Relaxed structures: Pnma GdScO3(100) on I-42d CuGaSe2(110)

2 cells of GdScO3(100) on 2 of CuGaSe2(110), with [010] along [1-10]; the film is strained by +1.3% and +0.0% in the plane and −0.3% along its normal. The learned potential PET-MAD placed the film on the substrate, for up to three pairs of terminations. DFT then relaxed up to 6 Å on each side of the interface, with the rest of the substrate held and the rest of the film rigid, and the same atoms of each slab alone.

The interface (24 Cu, 24 Ga, 28 Gd, 84 O, 28 Sc and 48 Se atoms), relaxed in r2SCAN+rVV10:
236
Lattice="4.6083 6.4309 0 -8.9742 6.4309 0 0 0 56" pbc="T T F"
Se -3.401 2.473 6.712
Se -5.584 8.904 6.712
Se -7.938 5.701 7.053
Se -1.146 5.7 7.053
Ga -5.898 6.819 7.632
Ga 0.893 6.819 7.632
Cu -1.494 3.41 7.657
Cu -3.676 9.841 7.657
Cu -6.474 9.459 8.853
Cu 0.317 9.459 8.853
Se 0.098 2.423 9.066
Se -4.485 5.522 9.062
Se 2.306 5.522 9.062
Ga -2.25 6.434 9.051
Ga 4.541 6.435 9.051
Se -2.085 8.853 9.066
Ga -1.067 3.226 11.021
Se -7.863 5.647 11.041
Se -1.071 5.647 11.041
Cu -5.586 6.423 11.007
Cu 1.205 6.423 11.007
Se -5.537 8.832 10.997
Se 1.254 8.832 10.997
Ga -3.25 9.657 11.021
Cu 0 0 13
Se 0.021 2.399 13.015
Ga -4.487 3.215 13
Ga 2.304 3.215 13
Se -4.448 5.639 12.985
Se 2.343 5.639 12.985
Cu -2.183 6.431 13
Se -2.161 8.83 13.015
Se -3.356 2.424 14.993
Cu -1.091 3.215 14.978
Se -1.07 5.615 14.963
Ga -5.579 6.431 14.978
Ga 1.213 6.431 14.978
Se -5.539 8.855 14.993
Cu -3.274 9.646 14.978
Se -3.253 12.045 14.963
Se 0.039 2.424 16.941
Se -2.144 8.855 16.941
Ga 0 0 16.956
Cu -4.487 3.215 16.956
Cu 2.304 3.215 16.956
Se -4.466 5.615 16.971
Se 2.326 5.615 16.971
Ga -2.183 6.431 16.956
Ga -1.091 3.215 18.934
Se -7.843 5.639 18.949
Se -1.052 5.639 18.949
Cu -5.579 6.431 18.934
Cu 1.213 6.431 18.934
Se -5.557 8.83 18.919
Se 1.234 8.83 18.919
Ga -3.274 9.646 18.934
Cu 0 0 20.912
Se 0.021 2.399 20.927
Ga -4.487 3.215 20.912
Ga 2.304 3.215 20.912
Se -4.448 5.639 20.896
Se 2.343 5.639 20.896
Cu -2.183 6.431 20.912
Se -2.161 8.83 20.927
Se -3.356 2.424 22.905
Cu -1.091 3.215 22.89
Se -1.07 5.615 22.874
Ga -5.579 6.431 22.89
Ga 1.213 6.431 22.89
Se -5.539 8.855 22.905
Cu -3.274 9.646 22.89
Se -3.253 12.045 22.874
Se 0.057 2.439 24.846
Se -2.096 8.865 24.783
Ga 0.008 0.011 24.881
Cu -4.452 3.238 24.885
Se -4.474 5.626 24.901
Se 2.338 5.6 24.859
Ga -2.189 6.437 24.872
Cu -6.651 9.639 24.885
Ga -3.262 9.698 26.716
Ga -1.099 3.258 26.8
Cu 1.168 6.398 26.76
Se -5.507 8.788 26.817
Se 1.27 8.794 26.823
Se -7.896 5.684 26.917
Se -1.102 5.667 26.902
Cu -5.606 6.388 26.878
Se -2.199 8.851 28.662
Ga -6.467 9.869 28.729
Se 0.117 2.533 28.829
Se 2.168 5.746 28.816
Ga 0.095 9.602 28.76
Cu -2.321 6.45 28.859
Cu 4.44 6.523 28.898
Se -4.614 5.588 28.958
O 0.695 9.054 30.449
O -5.82 9.411 30.428
O -1.337 6.205 30.608
O -3.729 12.312 30.625
Gd -7.747 8.054 31.343
Gd -3.19 4.948 31.384
Sc 0.09 5.044 31.426
Sc -2.332 1.707 31.491
Sc -6.758 4.944 31.455
Sc -4.39 8.298 31.486
O -2.733 9.445 31.54
O -1.489 3.617 31.72
O 1.683 6.244 31.736
Gd 3.512 4.979 31.769
O -5.954 6.913 31.762
Gd -1.007 8.098 31.813
O -0.61 1.161 32.574
O 1.146 3.569 32.556
O -5.048 4.435 32.602
O -3.326 6.862 32.581
O -4.993 9.26 33.139
O -0.55 5.9 33.217
O 1.206 8.449 33.167
O -3.161 11.674 33.235
Gd -0.946 3.31 33.938
O 3.005 5.319 34.037
Gd -5.463 6.472 33.953
O -1.521 8.542 34.04
Sc 0.031 0.137 34.321
Sc -4.474 3.348 34.318
Sc 2.343 3.366 34.297
Sc -2.15 6.581 34.341
O -2.762 4.569 34.518
Gd 1.195 6.581 34.532
O -7.234 7.795 34.519
Gd -3.292 9.851 34.586
O -1.014 1.556 35.413
O 0.688 3.937 35.4
O -5.529 4.74 35.423
O -3.826 7.112 35.424
O -0.965 6.359 36.022
O 0.724 8.742 36.025
O -5.452 9.574 36.022
O -3.763 11.958 36.025
Gd 1.125 1.79 36.784
Gd -3.362 5.006 36.784
O 1.853 6.145 36.831
O -2.634 9.361 36.831
Sc -2.193 1.735 37.136
Sc -6.68 4.95 37.136
Sc 0.111 4.951 37.136
Sc -4.376 8.167 37.136
O -1.629 3.754 37.44
O -6.116 6.969 37.44
Gd -0.901 8.113 37.484
Gd -5.388 11.328 37.484
O -0.496 1.156 38.243
O 1.19 3.544 38.246
O -4.983 4.371 38.243
O -3.297 6.759 38.246
O -0.436 5.981 38.889
O 1.253 8.365 38.887
O -4.923 9.197 38.889
O -3.235 11.58 38.887
Gd -0.961 3.287 39.65
Gd -5.448 6.502 39.65
O 2.921 5.362 39.693
O -1.566 8.578 39.693
Sc 0.055 0.128 39.995
Sc -4.433 3.343 39.995
Sc 2.356 3.342 39.996
Sc -2.131 6.558 39.996
O -2.693 4.538 40.301
Gd 1.185 6.613 40.347
O -7.181 7.753 40.301
Gd -3.302 9.828 40.347
O -1.02 1.535 41.112
O 0.661 3.922 41.106
O -5.507 4.75 41.112
O -3.826 7.138 41.106
O -0.965 6.359 41.747
O 0.724 8.742 41.75
O -5.452 9.574 41.747
O -3.763 11.958 41.75
Gd 1.125 1.79 42.509
Gd -3.362 5.006 42.509
O 1.853 6.145 42.556
O -2.634 9.361 42.556
Sc -2.193 1.735 42.861
Sc -6.68 4.95 42.861
Sc 0.111 4.951 42.861
Sc -4.376 8.167 42.861
O -1.629 3.754 43.165
O -6.116 6.969 43.165
Gd -0.901 8.113 43.209
Gd -5.388 11.328 43.209
O -0.496 1.156 43.968
O 1.19 3.544 43.971
O -4.983 4.371 43.968
O -3.297 6.759 43.971
O -0.455 6.025 44.553
O 1.227 8.354 44.559
O -4.942 9.24 44.553
O -3.26 11.57 44.559
Gd -0.951 3.277 45.328
Gd -5.438 6.492 45.328
O 2.958 5.347 45.476
O -1.529 8.563 45.476
Sc -4.387 3.335 45.706
Sc -2.11 6.518 45.706
Sc -8.874 6.55 45.706
Sc -6.598 9.733 45.706
Gd 1.147 6.64 46.05
Gd -3.34 9.855 46.05
O -2.68 4.521 46.064
O -7.167 7.736 46.064
O -1.043 1.539 46.719
O 0.664 3.935 46.715
O -5.531 4.755 46.719
O -3.823 7.15 46.715
O -0.854 6.313 47.379
O 0.819 8.646 47.383
O -5.341 9.528 47.379
O -3.668 11.861 47.383
Gd -3.206 4.891 48.341
O 1.707 6.241 48.285
Gd -7.693 8.106 48.341
O -2.78 9.457 48.285
Sc -1.96 1.714 48.463
Sc 0.207 4.739 48.461
Sc -6.447 4.929 48.463
Sc -4.28 7.954 48.461
Gd 3.431 5.004 48.61
Gd -1.056 8.22 48.61
O -1.503 3.675 48.872
O -5.99 6.89 48.872
O -0.466 0.67 49.306
O 1.676 3.657 49.301
O -4.953 3.885 49.306
O -2.811 6.872 49.301

The strained slab of Pnma GdScO3(100) alone (28 Gd, 84 O and 28 Sc atoms), relaxed in r2SCAN+rVV10:
140
Lattice="4.6083 6.4309 0 -8.9742 6.4309 0 0 0 32" pbc="T T F"
O -1.43 6.243 6.639
O 0.707 9.224 6.638
O -5.917 9.458 6.639
O -3.781 12.44 6.638
O 1.726 6.237 7.103
O -2.761 9.453 7.103
Gd -3.207 4.905 7.326
Gd -7.694 8.121 7.326
Sc -2.417 1.759 7.494
Sc -6.904 4.975 7.494
Sc 0.027 5.168 7.493
Sc -4.461 8.383 7.493
O -1.45 3.646 7.632
O -5.937 6.862 7.632
Gd 3.45 5.002 7.658
Gd -1.037 8.218 7.658
O -0.618 1.245 8.588
O 1.092 3.628 8.589
O -5.105 4.461 8.588
O -3.395 6.844 8.589
O -0.474 5.978 9.238
O 1.257 8.402 9.236
O -4.961 9.193 9.238
O -3.23 11.617 9.236
Gd -0.938 3.282 9.918
O 2.918 5.381 9.947
Gd -5.425 6.497 9.918
O -1.569 8.596 9.947
Sc -0.006 0.153 10.277
Sc -4.493 3.369 10.277
Sc 2.323 3.399 10.276
Sc -2.164 6.615 10.276
O -2.765 4.587 10.46
O -7.252 7.802 10.46
Gd 1.164 6.639 10.658
Gd -3.323 9.855 10.658
O -1.028 1.55 11.426
O 0.676 3.917 11.428
O -5.515 4.765 11.426
O -3.811 7.132 11.428
O -0.976 6.375 12.025
O 0.712 8.759 12.028
O -5.463 9.59 12.025
O -3.775 11.974 12.028
Gd 1.114 1.807 12.787
Gd -3.373 5.022 12.787
O 1.842 6.162 12.834
O -2.645 9.377 12.834
Sc -2.204 1.751 13.139
Sc -6.691 4.966 13.139
Sc 0.1 4.968 13.139
Sc -4.387 8.183 13.139
O -1.64 3.77 13.443
O -6.127 6.986 13.443
Gd -0.912 8.129 13.487
Gd -5.4 11.344 13.487
O -0.507 1.172 14.246
O 1.179 3.56 14.249
O -4.994 4.387 14.246
O -3.308 6.775 14.249
O -0.447 5.997 14.892
O 1.241 8.381 14.89
O -4.934 9.213 14.892
O -3.246 11.597 14.89
Gd -0.972 3.303 15.653
O 2.91 5.379 15.696
Gd -5.459 6.518 15.653
O -1.577 8.594 15.696
Sc 0.043 0.144 15.999
Sc -4.444 3.359 15.999
Sc 2.345 3.359 15.999
Sc -2.142 6.574 15.999
O -2.705 4.554 16.304
O -7.192 7.769 16.304
Gd 1.174 6.629 16.35
Gd -3.313 9.844 16.35
O -1.031 1.551 17.115
O 0.65 3.939 17.109
O -5.519 4.767 17.115
O -3.837 7.154 17.109
O -0.976 6.375 17.75
O 0.712 8.759 17.753
O -5.463 9.59 17.75
O -3.775 11.974 17.753
Gd 1.114 1.807 18.512
Gd -3.373 5.022 18.512
O 1.842 6.162 18.559
O -2.645 9.377 18.559
Sc -2.204 1.751 18.864
Sc -6.691 4.966 18.864
Sc 0.1 4.968 18.864
Sc -4.387 8.183 18.864
O -1.64 3.77 19.168
O -6.127 6.986 19.168
Gd -0.912 8.129 19.212
Gd -5.4 11.344 19.212
O -0.507 1.172 19.971
O 1.179 3.56 19.974
O -4.994 4.387 19.971
O -3.308 6.775 19.974
O -0.467 6.041 20.556
O 1.216 8.371 20.562
O -4.954 9.257 20.556
O -3.271 11.586 20.562
Gd -0.962 3.293 21.331
Gd -5.449 6.509 21.331
O 2.947 5.364 21.479
O -1.54 8.579 21.479
Sc 0.089 0.136 21.709
Sc 2.365 3.319 21.709
Sc -4.398 3.351 21.709
Sc -2.122 6.534 21.709
O -2.691 4.537 22.067
Gd 1.136 6.656 22.053
O -7.178 7.752 22.067
Gd -3.351 9.872 22.053
O -1.055 1.556 22.722
O 0.653 3.951 22.718
O -5.542 4.771 22.722
O -3.834 7.166 22.718
O -0.865 6.329 23.382
O 0.808 8.662 23.387
O -5.353 9.544 23.382
O -3.679 11.877 23.387
Gd -3.217 4.907 24.344
O 1.696 6.257 24.288
Gd -7.704 8.122 24.344
O -2.791 9.473 24.288
Sc -1.971 1.73 24.466
Sc 0.196 4.755 24.464
Sc -6.458 4.945 24.466
Sc -4.291 7.971 24.464
Gd 3.42 5.021 24.613
Gd -1.067 8.236 24.613
O -1.514 3.691 24.875
O -6.001 6.906 24.875
O -0.477 0.686 25.31
O 1.665 3.673 25.304
O -4.965 3.901 25.31
O -2.822 6.888 25.304
